Relaxed structures from a DFT study of these cases:
- a 2-atom Ta cluster on Al(111)
- a single Ta adatom on Al(111)
- a 3-atom Ta cluster on Al(111)
- a 4-atom Ta cluster on Al(111)
- a 5-atom Ta cluster on Al(111)
- a 6-atom Ta cluster on Al(111)

They can include metastable forms and reference structures, such as a clean host or a free molecule. Learned potentials proposed many of the starting structures, and made any amorphous part.

A slab (Al64Ta4, net moment 0.2 μB), relaxed in r2SCAN+rVV10 with the first 32 atoms held:
68
Lattice="11.284 0 0 5.642 9.7722 0 0 0 25.4" pbc="T T F"
Al 1.41 0.814 2
Al 4.232 0.814 2
Al 7.052 0.814 2
Al 9.874 0.814 2
Al 2.821 3.257 2
Al 5.642 3.257 2
Al 8.463 3.257 2
Al 11.284 3.257 2
Al 4.232 5.7 2
Al 7.052 5.7 2
Al 9.874 5.7 2
Al 12.694 5.7 2
Al 5.642 8.143 2
Al 8.463 8.143 2
Al 11.284 8.143 2
Al 14.105 8.143 2
Al 2.821 1.629 4.303
Al 5.642 1.629 4.303
Al 8.463 1.629 4.303
Al 11.284 1.629 4.303
Al 4.232 4.072 4.303
Al 7.052 4.072 4.303
Al 9.874 4.072 4.303
Al 12.694 4.072 4.303
Al 5.642 6.515 4.303
Al 8.463 6.515 4.303
Al 11.284 6.515 4.303
Al 14.105 6.515 4.303
Al 7.052 8.958 4.303
Al 9.874 8.958 4.303
Al 12.694 8.958 4.303
Al 15.516 8.958 4.303
Al 9.909 2.3 6.455
Al 1.494 2.467 6.471
Al 5.653 4.898 6.536
Al 8.434 4.895 6.455
Al 5.661 0.039 6.623
Al 4.275 2.417 6.567
Al 14.073 4.938 6.556
Al 9.857 7.336 6.576
Al 12.619 7.286 6.562
Al 15.503 7.362 6.571
Al 14.078 9.738 6.638
Al 11.273 4.864 6.711
Al 7.086 7.302 6.652
Al 5.686 9.727 6.677
Al 8.495 9.755 6.71
Al 7.248 2.413 7.358
Al 9.409 3.696 8.549
Al 11.549 1.891 8.703
Al 2.668 3.393 8.837
Al 5.264 3.472 8.79
Al 4.063 5.876 8.809
Al 13.67 8.066 8.885
Al 6.997 5.427 8.984
Al 11.133 6.9 8.979
Al 5.72 8.024 8.954
Al 8.547 7.562 9.079
Al 6.183 0.574 9.302
Al 8.924 0.841 9.254
Al 2.622 0.37 9.537
Al 11.741 4.551 9.991
Ta 7.418 2.958 10.227
Ta 9.151 5.184 10.635
Al 11.325 0.147 10.754
Al 4.416 2.103 10.851
Ta 10.107 2.616 10.889
Ta 1.602 2.334 10.995

A slab (Al64Ta4), relaxed in RPBE with the first 32 atoms held:
68
Lattice="11.4993 0 0 5.7497 9.9587 0 0 0 25.8846" pbc="T T F"
Al 1.437 0.83 2.038
Al 4.313 0.83 2.038
Al 7.187 0.83 2.038
Al 10.062 0.83 2.038
Al 2.875 3.319 2.038
Al 5.75 3.319 2.038
Al 8.624 3.319 2.038
Al 11.499 3.319 2.038
Al 4.313 5.809 2.038
Al 7.187 5.809 2.038
Al 10.062 5.809 2.038
Al 12.936 5.809 2.038
Al 5.75 8.298 2.038
Al 8.625 8.298 2.038
Al 11.499 8.298 2.038
Al 14.374 8.298 2.038
Al 2.875 1.66 4.385
Al 5.75 1.66 4.385
Al 8.625 1.66 4.385
Al 11.499 1.66 4.385
Al 4.313 4.15 4.385
Al 7.187 4.15 4.385
Al 10.062 4.15 4.385
Al 12.936 4.15 4.385
Al 5.75 6.639 4.385
Al 8.625 6.639 4.385
Al 11.499 6.639 4.385
Al 14.374 6.639 4.385
Al 7.187 9.129 4.385
Al 10.062 9.129 4.385
Al 12.936 9.129 4.385
Al 15.812 9.129 4.385
Al 8.62 0.078 6.64
Al 12.949 7.42 6.612
Al 11.463 9.939 6.643
Al 11.483 0.033 6.702
Al 1.441 2.487 6.672
Al 4.327 2.517 6.701
Al 7.191 2.56 6.73
Al 11.504 4.95 6.715
Al 5.74 5.007 6.724
Al 8.632 4.959 6.705
Al 4.337 7.427 6.675
Al 10.035 7.441 6.705
Al 7.231 7.458 6.683
Al 8.634 9.94 6.728
Al 10.032 2.489 6.808
Al 2.902 5 6.793
Al 14.349 8.463 8.78
Al 6.994 0.919 8.88
Al 11.584 7.943 8.876
Al 5.964 8.304 8.918
Al 1.507 0.845 9.029
Al 4.265 0.961 9.063
Al 11.501 3.22 9.081
Al 2.908 3.336 9.056
Al 5.714 3.514 9.102
Al 10.011 5.633 9.083
Al 7.252 5.813 9.08
Al 12.894 5.579 9.164
Al 10.244 0.751 9.337
Al 8.859 8.353 9.3
Al 8.63 3.115 9.403
Al 4.189 5.975 9.603
Ta 11.499 9.535 10.918
Ta 15.753 8.417 11.024
Ta 13.313 7.592 11.123
Ta 8.234 0.39 11.199

A slab (Al64Ta4), relaxed in PBEsol with the first 32 atoms held:
68
Lattice="11.3542 0 0 5.6771 9.833 0 0 0 25.558" pbc="T T F"
Al 1.419 0.819 2.012
Al 4.258 0.819 2.012
Al 7.096 0.819 2.012
Al 9.935 0.819 2.012
Al 2.838 3.277 2.012
Al 5.677 3.277 2.012
Al 8.516 3.277 2.012
Al 11.354 3.277 2.012
Al 4.258 5.735 2.012
Al 7.096 5.735 2.012
Al 9.935 5.735 2.012
Al 12.773 5.735 2.012
Al 5.677 8.194 2.012
Al 8.516 8.194 2.012
Al 11.354 8.194 2.012
Al 14.193 8.194 2.012
Al 2.838 1.639 4.33
Al 5.677 1.639 4.33
Al 8.516 1.639 4.33
Al 11.354 1.639 4.33
Al 4.258 4.097 4.33
Al 7.096 4.097 4.33
Al 9.935 4.097 4.33
Al 12.773 4.097 4.33
Al 5.677 6.556 4.33
Al 8.516 6.556 4.33
Al 11.354 6.556 4.33
Al 14.193 6.556 4.33
Al 7.096 9.014 4.33
Al 9.935 9.014 4.33
Al 12.773 9.014 4.33
Al 15.613 9.014 4.33
Al 12.783 7.324 6.531
Al 11.347 0.033 6.619
Al 8.515 0.072 6.558
Al 1.425 2.458 6.603
Al 4.271 2.487 6.626
Al 7.094 2.525 6.643
Al 8.52 4.893 6.639
Al 11.357 4.886 6.639
Al 4.285 7.339 6.588
Al 9.909 7.341 6.62
Al 7.142 7.36 6.606
Al 8.522 9.816 6.648
Al 11.321 9.816 6.557
Al 9.911 2.458 6.721
Al 2.867 4.936 6.71
Al 5.668 4.945 6.659
Al 14.162 8.336 8.662
Al 6.925 0.9 8.765
Al 11.424 7.883 8.762
Al 5.873 8.203 8.802
Al 1.478 0.832 8.94
Al 4.216 0.93 8.942
Al 11.353 3.188 8.985
Al 2.867 3.295 8.962
Al 5.642 3.446 9.008
Al 12.736 5.54 9.031
Al 9.896 5.586 8.989
Al 7.151 5.741 8.989
Al 10.076 0.741 9.178
Al 8.511 3.106 9.245
Al 8.719 8.234 9.165
Al 4.16 5.901 9.449
Ta 11.372 9.441 10.793
Ta 15.544 8.314 10.872
Ta 13.134 7.516 10.974
Ta 8.136 0.393 11.059

A slab (Al64Ta4), relaxed in RPBE with the first 32 atoms held:
68
Lattice="11.4993 0 0 5.7497 9.9587 0 0 0 25.8846" pbc="T T F"
Al 1.437 0.83 2.038
Al 4.313 0.83 2.038
Al 7.187 0.83 2.038
Al 10.062 0.83 2.038
Al 2.875 3.319 2.038
Al 5.75 3.319 2.038
Al 8.624 3.319 2.038
Al 11.499 3.319 2.038
Al 4.313 5.809 2.038
Al 7.187 5.809 2.038
Al 10.062 5.809 2.038
Al 12.936 5.809 2.038
Al 5.75 8.298 2.038
Al 8.625 8.298 2.038
Al 11.499 8.298 2.038
Al 14.374 8.298 2.038
Al 2.875 1.66 4.385
Al 5.75 1.66 4.385
Al 8.625 1.66 4.385
Al 11.499 1.66 4.385
Al 4.313 4.15 4.385
Al 7.187 4.15 4.385
Al 10.062 4.15 4.385
Al 12.936 4.15 4.385
Al 5.75 6.639 4.385
Al 8.625 6.639 4.385
Al 11.499 6.639 4.385
Al 14.374 6.639 4.385
Al 7.187 9.129 4.385
Al 10.062 9.129 4.385
Al 12.936 9.129 4.385
Al 15.812 9.129 4.385
Al 4.311 2.499 6.721
Al 7.15 2.454 6.713
Al 10.083 2.538 6.666
Al 12.924 2.541 6.712
Al 2.883 4.977 6.721
Al 5.743 4.974 6.721
Al 8.614 5.042 6.658
Al 11.479 4.953 6.749
Al 12.887 7.428 6.656
Al 4.362 7.455 6.712
Al 7.175 7.5 6.749
Al 10.061 7.469 6.705
Al 5.781 9.917 6.665
Al 8.685 9.937 6.656
Al 11.532 9.954 6.748
Al 14.322 9.953 6.665
Al 1.6 0.829 8.825
Al 10.063 0.83 8.794
Al 8.545 3.458 8.828
Al 14.291 8.161 8.824
Al 4.405 0.829 9.062
Al 2.867 3.319 9.129
Al 5.755 3.314 9.129
Al 12.889 5.732 9.062
Al 4.314 5.819 9.129
Al 10.054 5.811 9.124
Al 7.144 5.888 9.062
Al 8.63 8.305 9.124
Al 11.501 8.292 9.123
Al 7.222 0.834 9.546
Al 11.486 3.288 9.542
Al 5.731 8.326 9.542
Ta 11.6 0.815 11.112
Ta 9.31 2.165 11.114
Ta 15.033 9.463 11.111
Ta 10.065 0.821 13.252

A slab (Al64Ta4), relaxed in PBEsol with the first 32 atoms held:
68
Lattice="11.3542 0 0 5.6771 9.833 0 0 0 25.558" pbc="T T F"
Al 1.419 0.819 2.012
Al 4.258 0.819 2.012
Al 7.096 0.819 2.012
Al 9.935 0.819 2.012
Al 2.838 3.277 2.012
Al 5.677 3.277 2.012
Al 8.516 3.277 2.012
Al 11.354 3.277 2.012
Al 4.258 5.735 2.012
Al 7.096 5.735 2.012
Al 9.935 5.735 2.012
Al 12.773 5.735 2.012
Al 5.677 8.194 2.012
Al 8.516 8.194 2.012
Al 11.354 8.194 2.012
Al 14.193 8.194 2.012
Al 2.838 1.639 4.33
Al 5.677 1.639 4.33
Al 8.516 1.639 4.33
Al 11.354 1.639 4.33
Al 4.258 4.097 4.33
Al 7.096 4.097 4.33
Al 9.935 4.097 4.33
Al 12.773 4.097 4.33
Al 5.677 6.556 4.33
Al 8.516 6.556 4.33
Al 11.354 6.556 4.33
Al 14.193 6.556 4.33
Al 7.096 9.014 4.33
Al 9.935 9.014 4.33
Al 12.773 9.014 4.33
Al 15.613 9.014 4.33
Al 7.056 2.422 6.63
Al 9.954 2.507 6.577
Al 12.763 2.513 6.63
Al 8.502 4.981 6.58
Al 12.723 7.33 6.578
Al 4.309 7.358 6.628
Al 9.934 7.374 6.636
Al 5.71 9.793 6.577
Al 8.58 9.812 6.578
Al 14.142 9.826 6.576
Al 4.254 2.468 6.656
Al 2.848 4.916 6.656
Al 5.671 4.909 6.656
Al 11.332 4.891 6.68
Al 7.085 7.406 6.68
Al 11.388 9.827 6.68
Al 1.574 0.819 8.706
Al 9.937 0.818 8.672
Al 8.442 3.409 8.71
Al 14.113 8.063 8.704
Al 4.341 0.817 8.973
Al 2.826 3.274 9.042
Al 5.689 3.269 9.042
Al 9.922 5.733 9.032
Al 12.73 5.667 8.973
Al 4.26 5.753 9.043
Al 7.059 5.807 8.972
Al 8.521 8.207 9.032
Al 11.362 8.183 9.031
Al 7.137 0.812 9.406
Al 11.332 3.248 9.41
Al 5.666 8.23 9.399
Ta 11.459 0.811 10.949
Ta 14.851 9.331 10.947
Ta 9.181 2.133 10.95
Ta 9.938 0.809 13.042

A slab (Al64Ta5, net moment 2.1 μB), relaxed in r2SCAN+rVV10 with the first 32 atoms held:
69
Lattice="11.284 0 0 5.642 9.7722 0 0 0 25.4" pbc="T T F"
Al 1.41 0.814 2
Al 4.232 0.814 2
Al 7.052 0.814 2
Al 9.874 0.814 2
Al 2.821 3.257 2
Al 5.642 3.257 2
Al 8.463 3.257 2
Al 11.284 3.257 2
Al 4.232 5.7 2
Al 7.052 5.7 2
Al 9.874 5.7 2
Al 12.694 5.7 2
Al 5.642 8.143 2
Al 8.463 8.143 2
Al 11.284 8.143 2
Al 14.105 8.143 2
Al 2.821 1.629 4.303
Al 5.642 1.629 4.303
Al 8.463 1.629 4.303
Al 11.284 1.629 4.303
Al 4.232 4.072 4.303
Al 7.052 4.072 4.303
Al 9.874 4.072 4.303
Al 12.694 4.072 4.303
Al 5.642 6.515 4.303
Al 8.463 6.515 4.303
Al 11.284 6.515 4.303
Al 14.105 6.515 4.303
Al 7.052 8.958 4.303
Al 9.874 8.958 4.303
Al 12.694 8.958 4.303
Al 15.516 8.958 4.303
Al 7.065 2.507 6.516
Al 9.935 2.452 6.514
Al 11.236 9.723 6.543
Al 14.047 9.724 6.502
Al 4.23 2.47 6.588
Al 2.835 4.872 6.607
Al 5.678 4.918 6.646
Al 8.498 4.931 6.621
Al 11.323 4.891 6.628
Al 7.078 7.29 6.578
Al 9.905 7.32 6.601
Al 15.479 7.312 6.603
Al 8.405 9.724 6.552
Al 5.661 9.767 6.555
Al 1.448 2.385 6.739
Al 12.668 7.352 6.726
Al 6.921 0.956 8.643
Al 3.984 0.735 8.728
Al 9.691 0.668 8.651
Al 8.695 3.309 8.743
Al 5.721 8.03 8.774
Al 5.668 3.348 8.938
Al 4.276 5.696 8.946
Al 8.474 8.088 8.911
Al 11.464 3.382 8.969
Al 12.769 5.736 8.97
Al 10.006 5.837 8.986
Al 2.924 3.22 9.107
Al 7.169 5.611 9.19
Al 14.156 8.042 9.188
Al 1.176 0.837 9.496
Al 11.342 8.445 9.691
Ta 5.414 1.432 10.807
Ta 9.971 2.031 10.861
Ta 16.081 9.283 10.916
Ta 7.814 0.198 10.988
Ta 7.422 2.954 11.039

A slab (Al64Ta5, net moment 0.4 μB), relaxed in r2SCAN+rVV10 with the first 32 atoms held:
69
Lattice="11.284 0 0 5.642 9.7722 0 0 0 25.4" pbc="T T F"
Al 1.41 0.814 2
Al 4.232 0.814 2
Al 7.052 0.814 2
Al 9.874 0.814 2
Al 2.821 3.257 2
Al 5.642 3.257 2
Al 8.463 3.257 2
Al 11.284 3.257 2
Al 4.232 5.7 2
Al 7.052 5.7 2
Al 9.874 5.7 2
Al 12.694 5.7 2
Al 5.642 8.143 2
Al 8.463 8.143 2
Al 11.284 8.143 2
Al 14.105 8.143 2
Al 2.821 1.629 4.303
Al 5.642 1.629 4.303
Al 8.463 1.629 4.303
Al 11.284 1.629 4.303
Al 4.232 4.072 4.303
Al 7.052 4.072 4.303
Al 9.874 4.072 4.303
Al 12.694 4.072 4.303
Al 5.642 6.515 4.303
Al 8.463 6.515 4.303
Al 11.284 6.515 4.303
Al 14.105 6.515 4.303
Al 7.052 8.958 4.303
Al 9.874 8.958 4.303
Al 12.694 8.958 4.303
Al 15.516 8.958 4.303
Al 0.05 0.005 6.484
Al 8.41 0.007 6.487
Al 9.872 2.577 6.496
Al 5.751 4.845 6.512
Al 13.997 4.843 6.507
Al 4.231 7.272 6.483
Al 11.286 4.936 6.649
Al 7.083 7.305 6.613
Al 12.662 7.304 6.613
Al 2.81 0.013 6.682
Al 5.649 0.013 6.681
Al 1.393 2.404 6.684
Al 7.067 2.406 6.682
Al 4.232 2.456 6.669
Al 8.46 4.936 6.652
Al 9.872 7.36 6.702
Al 9.879 0.992 8.464
Al 4.226 5.377 8.486
Al 5.527 8.122 8.69
Al 14.216 8.12 8.69
Al 4.228 0.767 8.999
Al 2.757 3.135 9.045
Al 5.698 3.131 9.048
Al 8.44 3.313 9.007
Al 11.302 3.318 9.005
Al 9.867 5.704 8.986
Al 8.418 8.138 9.061
Al 11.32 8.139 9.06
Al 1.237 0.706 9.648
Al 7.226 0.703 9.635
Al 6.894 5.718 9.575
Al 12.841 5.72 9.578
Ta 4.222 6.529 10.784
Ta 15.517 9.629 10.762
Ta 6.423 8.067 11.111
Ta 13.315 8.067 11.109
Ta 15.509 8.087 12.786

A slab (Al64Ta5), relaxed in r2SCAN+rVV10 with the first 32 atoms held:
69
Lattice="11.284 0 0 5.642 9.7722 0 0 0 25.4" pbc="T T F"
Al 1.41 0.814 2
Al 4.232 0.814 2
Al 7.052 0.814 2
Al 9.874 0.814 2
Al 2.821 3.257 2
Al 5.642 3.257 2
Al 8.463 3.257 2
Al 11.284 3.257 2
Al 4.232 5.7 2
Al 7.052 5.7 2
Al 9.874 5.7 2
Al 12.694 5.7 2
Al 5.642 8.143 2
Al 8.463 8.143 2
Al 11.284 8.143 2
Al 14.105 8.143 2
Al 2.821 1.629 4.303
Al 5.642 1.629 4.303
Al 8.463 1.629 4.303
Al 11.284 1.629 4.303
Al 4.232 4.072 4.303
Al 7.052 4.072 4.303
Al 9.874 4.072 4.303
Al 12.694 4.072 4.303
Al 5.642 6.515 4.303
Al 8.463 6.515 4.303
Al 11.284 6.515 4.303
Al 14.105 6.515 4.303
Al 7.052 8.958 4.303
Al 9.874 8.958 4.303
Al 12.694 8.958 4.303
Al 15.516 8.958 4.303
Al 4.191 2.419 6.506
Al 12.598 2.407 6.518
Al 9.783 2.467 6.549
Al 5.753 4.917 6.481
Al 11.313 4.925 6.497
Al 9.878 7.366 6.509
Al 8.459 0.007 6.648
Al 8.467 4.897 6.621
Al 4.314 7.304 6.585
Al 7.145 7.363 6.616
Al 5.623 9.736 6.559
Al 11.319 9.75 6.551
Al 2.93 4.808 6.68
Al 12.8 7.288 6.715
Al 2.704 0.075 7.414
Al 7.066 2.407 7.377
Al 4.847 1.229 8.748
Ta 2.587 2.809 8.835
Al 11.075 3.421 8.786
Al 5.184 3.846 8.756
Al 10.16 5.88 8.822
Al 12.801 5.414 8.863
Al 5.966 8.178 8.935
Al 10.162 8.408 8.949
Al 11.798 0.993 9.047
Al 9.175 1.519 9.069
Al 14.592 7.518 9.08
Al 12.801 9.521 9.102
Al 8.316 4.188 9.346
Ta 2.784 0.168 10.244
Al 8 7.017 10.233
Ta 6.829 2.195 10.309
Al 3.551 5.183 10.508
Al 12.186 7.334 10.559
Ta 4.254 2.531 10.999
Ta 5.314 0.015 11.149
Al 6.267 4.804 11.051

A slab (Al64Ta5), relaxed in RPBE with the first 32 atoms held:
69
Lattice="11.4993 0 0 5.7497 9.9587 0 0 0 25.8846" pbc="T T F"
Al 1.437 0.83 2.038
Al 4.313 0.83 2.038
Al 7.187 0.83 2.038
Al 10.062 0.83 2.038
Al 2.875 3.319 2.038
Al 5.75 3.319 2.038
Al 8.624 3.319 2.038
Al 11.499 3.319 2.038
Al 4.313 5.809 2.038
Al 7.187 5.809 2.038
Al 10.062 5.809 2.038
Al 12.936 5.809 2.038
Al 5.75 8.298 2.038
Al 8.625 8.298 2.038
Al 11.499 8.298 2.038
Al 14.374 8.298 2.038
Al 2.875 1.66 4.385
Al 5.75 1.66 4.385
Al 8.625 1.66 4.385
Al 11.499 1.66 4.385
Al 4.313 4.15 4.385
Al 7.187 4.15 4.385
Al 10.062 4.15 4.385
Al 12.936 4.15 4.385
Al 5.75 6.639 4.385
Al 8.625 6.639 4.385
Al 11.499 6.639 4.385
Al 14.374 6.639 4.385
Al 7.187 9.129 4.385
Al 10.062 9.129 4.385
Al 12.936 9.129 4.385
Al 15.812 9.129 4.385
Al 10.136 2.503 6.634
Al 7.217 2.572 6.616
Al 8.55 9.899 6.649
Al 11.416 9.876 6.645
Al 14.294 9.896 6.601
Al 0.005 0.008 6.677
Al 4.312 2.501 6.715
Al 2.907 4.952 6.726
Al 5.793 5.032 6.729
Al 11.557 4.966 6.741
Al 7.203 7.432 6.705
Al 10.101 7.434 6.708
Al 15.772 7.459 6.727
Al 8.657 5.042 6.757
Al 1.494 2.414 6.911
Al 12.918 7.489 6.859
Al 6.965 0.972 8.724
Al 9.79 0.685 8.8
Al 3.942 0.703 8.908
Al 8.902 3.412 8.91
Al 5.902 3.504 9.014
Al 5.824 8.225 8.957
Al 4.412 5.839 9.092
Al 13.085 5.827 9.12
Al 10.255 5.966 9.143
Al 8.641 8.2 9.051
Al 11.764 3.468 9.174
Al 3.104 3.281 9.375
Al 14.382 8.183 9.484
Al 7.367 5.76 9.568
Al 1.145 0.882 9.78
Al 11.491 8.724 9.976
Ta 5.469 1.645 10.89
Ta 10.148 2.105 11.023
Ta 7.905 0.352 11.115
Ta 16.326 9.516 11.098
Ta 7.559 3.117 11.24

A slab (Al64Ta5), relaxed in PBEsol with the first 32 atoms held:
69
Lattice="11.3542 0 0 5.6771 9.833 0 0 0 25.558" pbc="T T F"
Al 1.419 0.819 2.012
Al 4.258 0.819 2.012
Al 7.096 0.819 2.012
Al 9.935 0.819 2.012
Al 2.838 3.277 2.012
Al 5.677 3.277 2.012
Al 8.516 3.277 2.012
Al 11.354 3.277 2.012
Al 4.258 5.735 2.012
Al 7.096 5.735 2.012
Al 9.935 5.735 2.012
Al 12.773 5.735 2.012
Al 5.677 8.194 2.012
Al 8.516 8.194 2.012
Al 11.354 8.194 2.012
Al 14.193 8.194 2.012
Al 2.838 1.639 4.33
Al 5.677 1.639 4.33
Al 8.516 1.639 4.33
Al 11.354 1.639 4.33
Al 4.258 4.097 4.33
Al 7.096 4.097 4.33
Al 9.935 4.097 4.33
Al 12.773 4.097 4.33
Al 5.677 6.556 4.33
Al 8.516 6.556 4.33
Al 11.354 6.556 4.33
Al 14.193 6.556 4.33
Al 7.096 9.014 4.33
Al 9.935 9.014 4.33
Al 12.773 9.014 4.33
Al 15.613 9.014 4.33
Al 7.109 2.529 6.542
Al 10.002 2.47 6.539
Al 14.129 9.775 6.522
Al 4.254 2.487 6.62
Al 2.851 4.903 6.646
Al 7.123 7.334 6.613
Al 9.966 7.365 6.641
Al 15.573 7.355 6.636
Al 5.699 9.828 6.583
Al 8.45 9.785 6.584
Al 11.298 9.777 6.57
Al 11.394 4.923 6.659
Al 5.714 4.952 6.682
Al 8.549 4.966 6.653
Al 1.457 2.398 6.776
Al 12.744 7.4 6.768
Al 9.742 0.674 8.664
Al 6.961 0.96 8.652
Al 3.997 0.738 8.769
Al 8.757 3.333 8.773
Al 5.759 8.084 8.814
Al 5.713 3.374 8.979
Al 11.544 3.406 9.016
Al 4.308 5.732 9
Al 12.85 5.779 9.027
Al 10.073 5.876 9.035
Al 8.527 8.139 8.969
Al 2.948 3.24 9.163
Al 14.25 8.089 9.241
Al 7.22 5.643 9.262
Al 1.175 0.846 9.572
Al 11.414 8.513 9.754
Ta 5.473 1.443 10.815
Ta 10.013 2.039 10.872
Ta 16.164 9.361 10.921
Ta 7.867 0.225 10.989
Ta 7.48 2.96 11.064

A slab (Al64Ta5), relaxed in RPBE with the first 32 atoms held:
69
Lattice="11.4993 0 0 5.7497 9.9587 0 0 0 25.8846" pbc="T T F"
Al 1.437 0.83 2.038
Al 4.313 0.83 2.038
Al 7.187 0.83 2.038
Al 10.062 0.83 2.038
Al 2.875 3.319 2.038
Al 5.75 3.319 2.038
Al 8.624 3.319 2.038
Al 11.499 3.319 2.038
Al 4.313 5.809 2.038
Al 7.187 5.809 2.038
Al 10.062 5.809 2.038
Al 12.936 5.809 2.038
Al 5.75 8.298 2.038
Al 8.625 8.298 2.038
Al 11.499 8.298 2.038
Al 14.374 8.298 2.038
Al 2.875 1.66 4.385
Al 5.75 1.66 4.385
Al 8.625 1.66 4.385
Al 11.499 1.66 4.385
Al 4.313 4.15 4.385
Al 7.187 4.15 4.385
Al 10.062 4.15 4.385
Al 12.936 4.15 4.385
Al 5.75 6.639 4.385
Al 8.625 6.639 4.385
Al 11.499 6.639 4.385
Al 14.374 6.639 4.385
Al 7.187 9.129 4.385
Al 10.062 9.129 4.385
Al 12.936 9.129 4.385
Al 15.812 9.129 4.385
Al 0.066 0.009 6.603
Al 8.559 0.01 6.604
Al 10.062 2.639 6.609
Al 5.879 4.939 6.631
Al 14.244 4.939 6.631
Al 4.312 7.391 6.603
Al 7.23 7.445 6.731
Al 12.894 7.445 6.732
Al 2.864 0.011 6.808
Al 5.761 0.011 6.808
Al 1.423 2.45 6.798
Al 4.312 2.498 6.783
Al 7.202 2.45 6.797
Al 8.627 5.042 6.764
Al 11.497 5.043 6.764
Al 10.062 7.512 6.842
Al 10.066 1.018 8.603
Al 4.313 5.412 8.64
Al 5.635 8.261 8.824
Al 14.493 8.26 8.824
Al 8.601 3.39 9.148
Al 11.526 3.391 9.149
Al 4.312 0.758 9.162
Al 2.791 3.145 9.213
Al 5.836 3.145 9.211
Al 10.062 5.817 9.152
Al 8.593 8.292 9.269
Al 11.534 8.292 9.269
Al 7.391 0.7 9.85
Al 7.018 5.81 9.775
Al 13.108 5.81 9.776
Al 1.241 0.702 9.856
Ta 15.815 9.77 10.929
Ta 4.313 6.645 10.964
Ta 6.523 8.196 11.283
Ta 13.605 8.196 11.284
Ta 15.814 8.223 13.005

A slab (Al64Ta5), relaxed in PBEsol with the first 32 atoms held:
69
Lattice="11.3542 0 0 5.6771 9.833 0 0 0 25.558" pbc="T T F"
Al 1.419 0.819 2.012
Al 4.258 0.819 2.012
Al 7.096 0.819 2.012
Al 9.935 0.819 2.012
Al 2.838 3.277 2.012
Al 5.677 3.277 2.012
Al 8.516 3.277 2.012
Al 11.354 3.277 2.012
Al 4.258 5.735 2.012
Al 7.096 5.735 2.012
Al 9.935 5.735 2.012
Al 12.773 5.735 2.012
Al 5.677 8.194 2.012
Al 8.516 8.194 2.012
Al 11.354 8.194 2.012
Al 14.193 8.194 2.012
Al 2.838 1.639 4.33
Al 5.677 1.639 4.33
Al 8.516 1.639 4.33
Al 11.354 1.639 4.33
Al 4.258 4.097 4.33
Al 7.096 4.097 4.33
Al 9.935 4.097 4.33
Al 12.773 4.097 4.33
Al 5.677 6.556 4.33
Al 8.516 6.556 4.33
Al 11.354 6.556 4.33
Al 14.193 6.556 4.33
Al 7.096 9.014 4.33
Al 9.935 9.014 4.33
Al 12.773 9.014 4.33
Al 15.613 9.014 4.33
Al 0.06 0.004 6.52
Al 8.455 0.003 6.518
Al 9.935 2.6 6.53
Al 5.814 4.879 6.54
Al 14.057 4.879 6.54
Al 4.258 7.292 6.514
Al 7.142 7.355 6.641
Al 12.728 7.355 6.642
Al 2.831 0.015 6.729
Al 5.684 0.015 6.729
Al 1.404 2.417 6.722
Al 7.113 2.417 6.723
Al 4.258 2.483 6.724
Al 8.521 4.973 6.695
Al 11.35 4.973 6.695
Al 9.935 7.413 6.762
Al 9.934 0.992 8.496
Al 4.259 5.324 8.511
Al 5.561 8.14 8.708
Al 14.31 8.142 8.708
Al 4.258 0.733 9.069
Al 2.761 3.092 9.128
Al 5.756 3.091 9.13
Al 8.496 3.326 9.053
Al 11.375 3.326 9.051
Al 9.936 5.733 9.057
Al 8.473 8.168 9.144
Al 11.399 8.168 9.146
Al 6.925 5.716 9.645
Al 12.947 5.715 9.643
Al 1.214 0.67 9.734
Al 7.302 0.67 9.741
Ta 4.259 6.527 10.789
Ta 15.614 9.629 10.769
Ta 6.441 8.066 11.131
Ta 13.432 8.064 11.132
Ta 15.613 8.083 12.79

A slab (Al64Ta6, net moment 0.6 μB), relaxed in r2SCAN+rVV10 with the first 32 atoms held:
70
Lattice="11.284 0 0 5.642 9.7722 0 0 0 25.4" pbc="T T F"
Al 1.41 0.814 2
Al 4.232 0.814 2
Al 7.052 0.814 2
Al 9.874 0.814 2
Al 2.821 3.257 2
Al 5.642 3.257 2
Al 8.463 3.257 2
Al 11.284 3.257 2
Al 4.232 5.7 2
Al 7.052 5.7 2
Al 9.874 5.7 2
Al 12.694 5.7 2
Al 5.642 8.143 2
Al 8.463 8.143 2
Al 11.284 8.143 2
Al 14.105 8.143 2
Al 2.821 1.629 4.303
Al 5.642 1.629 4.303
Al 8.463 1.629 4.303
Al 11.284 1.629 4.303
Al 4.232 4.072 4.303
Al 7.052 4.072 4.303
Al 9.874 4.072 4.303
Al 12.694 4.072 4.303
Al 5.642 6.515 4.303
Al 8.463 6.515 4.303
Al 11.284 6.515 4.303
Al 14.105 6.515 4.303
Al 7.052 8.958 4.303
Al 9.874 8.958 4.303
Al 12.694 8.958 4.303
Al 15.516 8.958 4.303
Al 5.677 0.053 6.536
Al 8.411 4.822 6.513
Al 14.041 4.843 6.511
Al 4.322 7.342 6.525
Al 9.855 7.335 6.542
Al 12.744 7.369 6.491
Al 8.485 0.055 6.599
Al 4.188 2.44 6.586
Al 7.072 2.409 6.591
Al 9.905 2.429 6.623
Al 11.227 4.831 6.57
Al 5.665 4.899 6.557
Al 8.448 9.724 6.621
Al 12.668 2.452 6.708
Al 5.681 9.75 6.654
Al 7.14 7.236 6.954
Al 4.02 5.589 8.67
Al 9.481 5.655 8.719
Al 12.519 5.897 8.679
Al 14.381 8.249 8.737
Al 11.392 8.269 8.696
Al 4.236 0.845 8.846
Al 5.677 3.184 8.758
Al 8.422 3.204 8.932
Al 1.456 0.84 8.99
Al 9.953 0.959 9.01
Al 5.811 8.259 9.118
Al 2.789 3.188 9.171
Al 11.291 3.581 9.594
Al 6.739 5.71 9.636
Al 8.592 8.106 9.594
Al 7.06 0.823 9.683
Ta 10.872 6.588 10.772
Ta 4.674 4.325 10.935
Ta 13.403 5.126 11.005
Ta 4.237 6.845 10.962
Ta 13.008 8.068 10.961
Ta 10.624 9.248 11.031
